Relaxed structures: Pnma LaFeO3(100) on Pnma LaScO3(100)

1 cell of LaFeO3(100) on 1 of LaScO3(100), with [001] along [001]; the film is strained by +3.4% and +2.5% in the plane and −2.3% along its normal. The learned potential PET-MAD placed the film on the substrate, for up to three pairs of terminations. DFT then relaxed up to 6 Å on each side of the interface, with the rest of the substrate held and the rest of the film rigid, and the same atoms of each slab alone.

The interface (14 Fe, 28 La, 84 O and 14 Sc atoms), relaxed in r2SCAN+rVV10:
140
Lattice="5.6724 0 0 0 8.0829 0 0 0 51.2" pbc="T T F"
O 3.719 0.116 6.587
O 3.719 3.926 6.584
O 0.506 2.023 7.218
La 2.951 6.065 7.303
Sc 5.505 0.099 7.524
Sc 5.503 3.946 7.523
La 2.805 2.026 7.615
O 5.271 6.064 7.603
O 1.635 4.442 8.62
O 1.635 7.681 8.621
O 4.559 0.4 9.238
O 4.556 3.637 9.237
O 2.276 2.022 10.137
La 0.1 6.063 10.064
Sc 2.808 0.011 10.327
Sc 2.808 4.032 10.328
O 3.377 6.063 10.458
La 5.62 2.022 10.639
O 1.157 4.469 11.524
O 1.157 7.655 11.524
O 3.993 0.427 12.057
O 3.993 3.614 12.057
O 0.564 2.021 13.049
La 2.774 6.062 12.983
Sc 0 0 13.237
Sc 0 4.041 13.237
O 5.108 6.062 13.425
La 2.898 2.021 13.491
O 1.679 4.469 14.417
O 1.679 7.655 14.417
O 4.516 0.427 14.95
O 4.516 3.614 14.95
O 2.272 2.021 15.942
La 0.062 6.062 15.876
Sc 2.836 0 16.13
Sc 2.836 4.041 16.13
O 3.4 6.062 16.318
La 5.61 2.021 16.384
O 1.157 4.469 17.31
O 1.157 7.655 17.31
O 3.993 0.427 17.843
O 3.993 3.614 17.843
O 0.564 2.021 18.835
La 2.774 6.062 18.769
Sc 0 0 19.023
Sc 0 4.041 19.023
O 5.108 6.062 19.211
La 2.898 2.021 19.277
O 1.679 4.469 20.203
O 1.679 7.655 20.203
O 4.513 0.423 20.714
O 4.513 3.617 20.714
O 2.283 2.02 21.73
La 0.068 6.062 21.655
Sc 2.844 4.048 21.903
Sc 2.844 8.075 21.903
La 5.609 2.02 22.139
O 3.404 6.061 22.112
O 1.175 4.461 23.078
O 1.175 7.661 23.078
O 4.022 0.434 23.566
O 4.022 3.605 23.565
La 2.794 6.061 24.593
O 0.533 2.019 24.654
Sc 0 4.046 24.747
Sc 0 8.076 24.747
La 2.898 2.019 25.015
O 5.152 6.061 24.966
O 1.679 4.391 25.943
O 1.679 7.73 25.944
O 4.437 0.398 26.386
O 4.436 3.64 26.385
La 0.025 6.061 27.441
O 2.38 2.019 27.538
Fe 2.844 4.05 27.541
Fe 2.844 8.071 27.541
La 5.636 2.019 27.722
O 3.29 6.06 27.655
O 1.223 4.356 28.685
O 1.223 7.764 28.686
O 4.071 0.323 29.096
O 4.071 3.714 29.095
La 2.822 6.06 30.129
O 0.418 2.019 30.222
Fe 0.004 4.05 30.255
O 5.262 6.06 30.292
Fe 0.005 8.072 30.255
La 2.848 2.019 30.353
O 1.625 4.354 31.389
O 1.626 7.765 31.389
O 4.473 0.265 31.811
O 4.468 3.773 31.81
La 5.665 6.061 32.829
O 2.424 2.018 32.879
Fe 2.825 4.039 32.951
O 3.224 6.06 33.022
Fe 2.823 8.082 32.951
La 5.655 2.02 33.072
O 1.179 4.307 34.091
O 1.176 7.813 34.092
O 4.012 0.265 34.518
O 4.015 3.772 34.516
La 2.818 6.061 35.536
O 0.387 2.019 35.585
Fe 5.66 4.04 35.658
O 5.26 6.059 35.73
Fe 5.66 8.081 35.657
La 2.829 2.019 35.779
O 1.634 4.306 36.798
O 1.635 7.814 36.799
O 4.473 0.265 37.225
O 4.468 3.773 37.224
La 5.665 6.061 38.243
O 2.424 2.018 38.293
Fe 2.825 4.039 38.365
O 3.224 6.06 38.436
Fe 2.823 8.082 38.364
La 5.655 2.02 38.486
O 1.179 4.307 39.505
O 1.176 7.813 39.506
O 4.045 0.286 39.913
O 4.048 3.748 39.912
La 2.817 6.061 40.897
O 0.318 2.019 41.097
Fe 5.631 4.06 41.075
O 5.249 6.059 41.09
Fe 5.63 8.062 41.074
La 2.883 2.018 41.199
O 1.598 4.352 42.073
O 1.595 7.762 42.074
O 4.416 0.252 42.742
O 4.414 3.785 42.747
O 2.527 2.012 43.549
Fe 2.679 4.158 43.633
Fe 2.677 7.968 43.632
La 0.068 6.063 43.682
O 3.254 6.062 43.71
La 0.231 2.021 43.868
O 1.123 4.154 44.685
O 1.119 7.965 44.685

The strained slab of Pnma LaFeO3(100) alone (14 Fe, 14 La and 42 O atoms), relaxed in r2SCAN+rVV10:
70
Lattice="5.6724 0 0 0 8.0829 0 0 0 32" pbc="T T F"
O 4.588 0.116 6.984
O 4.581 3.926 6.981
La 5.459 6.06 7.814
O 2.422 2.018 7.896
Fe 2.986 0.102 7.972
La 5.635 2.02 7.986
Fe 2.984 3.937 7.97
O 3.116 6.065 8.073
O 1.193 4.298 8.922
O 1.195 7.822 8.927
O 4.017 0.316 9.565
O 4.016 3.72 9.562
La 2.751 6.059 10.45
Fe 0.015 0.003 10.576
O 0.398 2.019 10.55
Fe 0.013 4.035 10.576
O 5.272 6.06 10.569
La 2.816 2.018 10.762
O 1.597 4.346 11.739
O 1.597 7.774 11.74
O 4.466 0.265 12.171
O 4.462 3.773 12.17
O 2.418 2.019 13.239
La 5.659 6.061 13.19
Fe 2.817 0 13.311
Fe 2.818 4.04 13.311
La 5.648 2.02 13.432
O 3.217 6.061 13.383
O 1.172 4.308 14.452
O 1.169 7.814 14.453
O 4.005 0.265 14.878
O 4.008 3.773 14.876
O 0.38 2.02 15.945
La 2.812 6.061 15.897
Fe 5.653 4.041 16.019
Fe 5.653 8.082 16.017
La 2.822 2.02 16.139
O 5.254 6.06 16.09
O 1.627 4.307 17.159
O 1.628 7.814 17.16
O 4.466 0.265 17.585
O 4.462 3.773 17.584
La 5.659 6.061 18.604
Fe 2.817 0 18.725
O 2.418 2.019 18.653
Fe 2.818 4.04 18.725
La 5.648 2.02 18.846
O 3.217 6.061 18.797
O 1.172 4.308 19.866
O 1.169 7.814 19.867
O 4.038 0.287 20.273
O 4.041 3.749 20.273
La 2.81 6.061 21.257
Fe 5.624 4.061 21.436
O 5.242 6.059 21.45
Fe 5.623 8.063 21.435
O 0.312 2.02 21.458
La 2.876 2.019 21.559
O 1.591 4.353 22.433
O 1.589 7.763 22.434
O 4.409 0.253 23.102
O 4.407 3.785 23.108
O 2.52 2.013 23.91
Fe 2.672 4.159 23.993
La 0.061 6.064 24.042
Fe 2.67 7.969 23.993
O 3.247 6.063 24.07
La 0.224 2.022 24.229
O 1.117 4.154 25.046
O 1.112 7.966 25.045

The interface (14 Fe, 28 La, 84 O and 14 Sc atoms), relaxed in r2SCAN+rVV10:
140
Lattice="5.6724 0 0 0 8.0829 0 0 0 51.2" pbc="T T F"
O 3.719 0.116 6.519
O 3.719 3.926 6.515
O 0.506 2.023 7.149
La 2.951 6.065 7.234
Sc 5.505 0.099 7.456
La 2.805 2.026 7.546
Sc 5.503 3.946 7.454
O 5.271 6.064 7.534
O 1.635 4.442 8.551
O 1.635 7.681 8.552
O 4.559 0.4 9.17
O 4.556 3.637 9.168
La 0.1 6.063 9.996
O 2.276 2.022 10.068
Sc 2.808 0.011 10.258
Sc 2.808 4.032 10.259
O 3.377 6.063 10.39
La 5.62 2.022 10.57
O 1.157 4.469 11.456
O 1.157 7.655 11.456
O 3.993 0.427 11.988
O 3.993 3.614 11.988
La 2.774 6.062 12.915
O 0.564 2.021 12.98
Sc 0 0 13.168
Sc 0 4.041 13.168
La 2.898 2.021 13.422
O 5.108 6.062 13.356
O 1.679 4.469 14.349
O 1.679 7.655 14.349
O 4.516 0.427 14.881
O 4.516 3.614 14.881
La 0.062 6.062 15.807
O 2.272 2.021 15.874
Sc 2.836 0 16.061
Sc 2.836 4.041 16.061
O 3.4 6.062 16.249
La 5.61 2.021 16.315
O 1.157 4.469 17.242
O 1.157 7.655 17.242
O 3.993 0.427 17.774
O 3.993 3.614 17.774
La 2.774 6.062 18.701
O 0.564 2.021 18.767
Sc 0 0 18.954
Sc 0 4.041 18.954
O 5.108 6.062 19.142
La 2.898 2.021 19.208
O 1.679 4.469 20.135
O 1.679 7.655 20.135
O 4.514 0.423 20.646
O 4.513 3.618 20.646
La 0.068 6.062 21.586
O 2.283 2.021 21.661
Sc 2.844 4.048 21.835
Sc 2.844 8.076 21.835
O 3.405 6.062 22.044
La 5.61 2.021 22.07
O 1.175 4.462 23.009
O 1.176 7.662 23.01
O 4.023 0.435 23.499
O 4.023 3.607 23.498
La 2.796 6.063 24.524
O 0.535 2.021 24.584
Sc 0.001 4.048 24.68
Sc 0.001 8.078 24.68
La 2.9 2.022 24.948
O 5.154 6.063 24.899
O 1.682 4.392 25.875
O 1.683 7.734 25.875
O 4.44 0.401 26.319
O 4.439 3.642 26.318
La 0.028 6.063 27.374
O 2.384 2.022 27.472
Fe 2.847 4.053 27.473
Fe 2.847 8.074 27.473
O 3.293 6.063 27.587
La 5.64 2.022 27.655
O 1.226 4.359 28.617
O 1.226 7.767 28.618
O 4.074 0.325 29.029
O 4.074 3.718 29.027
La 2.826 6.063 30.062
O 0.422 2.022 30.154
Fe 0.008 4.053 30.188
O 5.266 6.063 30.225
Fe 0.009 8.074 30.187
La 2.852 2.023 30.285
O 1.629 4.357 31.321
O 1.63 7.768 31.322
O 4.477 0.267 31.743
O 4.473 3.776 31.742
O 2.429 2.021 32.811
La 5.67 6.063 32.762
Fe 2.828 0.002 32.883
Fe 2.829 4.042 32.883
La 5.659 2.022 33.005
O 3.228 6.063 32.955
O 1.183 4.31 34.024
O 1.181 7.816 34.025
O 4.019 3.775 34.449
O 4.016 0.268 34.45
O 0.392 2.022 35.518
La 2.823 6.064 35.469
Fe 5.665 0.001 35.589
Fe 5.664 4.043 35.591
La 2.833 2.022 35.711
O 5.265 6.062 35.662
O 1.638 4.309 36.731
O 1.639 7.816 36.732
O 4.477 0.267 37.157
O 4.473 3.776 37.156
O 2.429 2.021 38.225
La 5.67 6.063 38.176
Fe 2.828 0.002 38.297
Fe 2.829 4.042 38.297
La 5.659 2.022 38.418
O 3.228 6.063 38.369
O 1.183 4.31 39.438
O 1.181 7.816 39.439
O 4.078 3.715 39.732
O 4.038 0.378 39.883
La 2.746 5.939 40.928
Fe 0.009 8.082 40.92
Fe 5.592 4.093 40.97
O 5.154 6.191 41.029
O 0.332 1.975 41.076
La 2.865 2.043 41.185
O 1.591 7.789 42.056
O 4.164 3.788 42.209
O 1.251 4.474 42.239
O 4.265 0.34 42.983
La 0.025 6.136 43.612
O 3.099 5.975 43.691
Fe 2.644 7.856 43.684
La 0.174 2.137 43.779
O 2.432 2.505 43.846
Fe 3.324 4.106 43.86
O 1.131 8.016 44.674
O 4.977 4.1 44.754

The strained slab of Pnma LaFeO3(100) alone (14 Fe, 14 La and 42 O atoms), relaxed in r2SCAN+rVV10:
70
Lattice="5.6724 0 0 0 8.0829 0 0 0 32" pbc="T T F"
O 4.592 0.118 6.914
O 4.584 3.927 6.911
La 5.463 6.062 7.744
O 2.425 2.02 7.827
Fe 2.989 0.104 7.902
La 5.639 2.022 7.916
Fe 2.987 3.939 7.901
O 3.119 6.066 8.004
O 1.196 4.3 8.851
O 1.198 7.824 8.858
O 4.02 0.319 9.495
O 4.019 3.723 9.492
La 2.756 6.061 10.381
Fe 0.019 0.005 10.506
O 0.402 2.021 10.481
Fe 0.017 4.037 10.507
O 5.276 6.062 10.499
La 2.819 2.021 10.693
O 1.601 4.348 11.668
O 1.601 7.776 11.672
O 4.469 0.267 12.101
O 4.465 3.775 12.1
La 5.662 6.063 13.12
Fe 2.82 0.002 13.241
O 2.421 2.021 13.169
Fe 2.821 4.042 13.242
O 3.22 6.063 13.313
La 5.652 2.022 13.363
O 1.175 4.31 14.382
O 1.173 7.816 14.383
O 4.008 0.267 14.809
O 4.011 3.775 14.806
La 2.815 6.063 15.827
Fe 5.657 0.001 15.947
O 0.384 2.022 15.876
Fe 5.656 4.043 15.949
O 5.257 6.062 16.02
La 2.825 2.022 16.069
O 1.63 4.309 17.089
O 1.632 7.816 17.09
O 4.469 0.267 17.515
O 4.465 3.775 17.514
La 5.662 6.063 18.534
O 2.421 2.021 18.583
Fe 2.82 0.002 18.655
Fe 2.821 4.042 18.655
O 3.22 6.063 18.727
La 5.652 2.022 18.776
O 1.175 4.31 19.796
O 1.173 7.816 19.797
O 4.07 3.714 20.09
O 4.03 0.377 20.241
Fe 5.584 4.093 21.328
La 2.738 5.939 21.286
Fe 0.002 8.081 21.278
O 0.325 1.975 21.434
O 5.146 6.191 21.387
La 2.857 2.043 21.543
O 1.583 7.789 22.414
O 4.156 3.787 22.567
O 1.243 4.473 22.597
O 4.257 0.34 23.341
O 3.091 5.975 24.049
La 0.017 6.136 23.97
Fe 2.636 7.856 24.042
La 0.166 2.136 24.137
O 2.424 2.505 24.204
Fe 3.316 4.106 24.218
O 1.123 8.016 25.032
O 4.969 4.1 25.112
